Relaxed structures from a DFT study of these cases:
- perovskite SrTiO3 with 3 La for Sr and 3 Al for Ti in 8 formula units; one quasi-random cell, stress-free
- perovskite LaAlO3; stress-free

They can include metastable forms, forms that only their symmetry keeps from distorting, and reference structures, such as a clean host or a free molecule. Many lattices were held, and may come from another functional. Learned potentials proposed many of the starting structures, and made any amorphous part.

A crystal, started in the perovskite structure (3 Al, 3 La, 24 O, 5 Sr and 5 Ti atoms), relaxed in PBEsol with the lattice free:
40
Lattice="7.6665 0.0018 0.0013 0.0018 7.6671 -0.0026 0.0014 -0.0026 7.748" pbc="T T T"
O 5.731 1.926 0.002
O 1.935 1.963 0.001
O 1.873 5.705 0.013
O 5.794 5.75 0.002
O 1.587 0 1.92
Ti 1.913 1.915 1.91
Ti 5.754 1.912 1.904
Ti 1.912 5.766 1.939
Ti 5.754 5.76 1.907
O 3.831 6.111 1.948
O 6.059 0.008 1.972
O 3.835 1.575 2.02
O 7.661 2.283 1.987
O 2.276 3.842 2.021
O 5.396 3.836 1.986
O 0.003 5.388 2.053
O 1.925 1.909 3.885
O 5.738 1.957 3.89
O 5.666 5.727 3.89
O 2.006 5.78 3.877
La 3.877 0.025 3.997
Sr 7.649 0.031 3.965
La 3.859 3.808 3.99
La 7.626 3.785 4.005
O 3.831 2.008 5.742
O 1.839 3.819 5.715
O 7.65 5.804 5.741
O 2.026 0.021 5.813
O 5.635 0.001 5.77
O 0.001 1.876 5.796
Al 1.908 1.918 5.822
Al 5.757 1.913 5.828
O 5.826 3.839 5.755
O 3.85 5.658 5.814
Ti 1.904 5.768 5.842
Al 5.75 5.759 5.823
Sr 7.634 0.039 7.634
Sr 3.857 0.031 7.678
Sr 3.853 3.816 7.668
Sr 7.64 3.815 7.662

A crystal, started in the perovskite structure (3 Al, 3 La, 24 O, 5 Sr and 5 Ti atoms), relaxed in r2SCAN+rVV10 with the lattice free:
40
Lattice="7.6808 0.0015 -0.0003 0.0015 7.6805 0.0004 -0.0003 0.0004 7.754" pbc="T T T"
O 1.908 5.738 0.014
O 1.617 0 1.941
Ti 1.915 1.92 1.906
Ti 5.765 1.917 1.898
Ti 1.912 5.778 1.938
Ti 5.765 5.772 1.905
O 6.045 0.008 1.967
O 3.842 1.606 2.004
O 7.675 2.258 1.992
O 2.252 3.847 2.002
O 5.435 3.842 1.989
O 0.002 5.422 2.014
O 3.837 6.091 1.984
O 1.94 1.932 3.895
O 5.737 1.953 3.898
O 5.718 5.74 3.898
O 1.962 5.763 3.883
La 3.887 0.034 4.003
Sr 7.659 0.035 3.97
La 3.864 3.815 3.992
La 7.64 3.802 4.006
O 2.008 0.026 5.803
O 5.664 0.004 5.781
Al 1.908 1.923 5.829
Al 5.769 1.918 5.834
O 7.68 1.9 5.793
O 3.838 1.995 5.763
O 1.858 3.826 5.751
O 5.818 3.847 5.763
O 3.859 5.692 5.79
Ti 1.902 5.782 5.849
Al 5.761 5.773 5.831
O 7.66 5.803 5.783
Sr 7.649 0.042 7.642
Sr 3.862 0.029 7.682
Sr 3.859 3.823 7.669
Sr 7.653 3.824 7.667
O 1.926 1.946 7.751
O 5.753 1.932 7.751
O 5.773 5.759 7.752

A crystal, started in the perovskite structure (3 Al, 3 La, 24 O, 5 Sr and 5 Ti atoms), relaxed in LDA with the lattice free:
40
Lattice="7.596 0.0014 0.0004 0.0014 7.5972 -0.0004 0.0004 -0.0004 7.6883" pbc="T T T"
O 5.687 1.91 0
O 1.884 5.671 0.015
O 5.714 5.696 0
O 1.56 0 1.923
Ti 1.894 1.899 1.893
Ti 5.701 1.896 1.888
Ti 1.891 5.714 1.923
Ti 5.702 5.709 1.893
O 6.017 0.008 1.952
O 3.799 1.549 1.992
O 7.591 2.274 1.977
O 2.267 3.805 1.987
O 5.335 3.8 1.972
O 0.002 5.323 2.005
O 3.795 6.065 1.966
O 1.949 5.701 3.849
Sr 7.576 0.033 3.94
O 1.918 1.909 3.857
O 5.675 1.934 3.861
O 5.649 5.675 3.861
La 3.839 0.03 3.967
La 3.82 3.776 3.956
La 7.558 3.762 3.972
O 5.586 0.003 5.73
O 0 1.861 5.745
O 3.796 1.989 5.71
O 1.823 3.785 5.696
O 5.769 3.805 5.714
O 3.815 5.613 5.743
O 7.577 5.755 5.727
O 2.004 0.024 5.753
Al 1.89 1.902 5.779
Al 5.704 1.897 5.784
Ti 1.883 5.717 5.799
Al 5.697 5.709 5.781
Sr 3.82 0.029 7.617
Sr 7.564 0.04 7.575
Sr 3.818 3.781 7.602
Sr 7.569 3.782 7.599
O 1.908 1.927 7.687
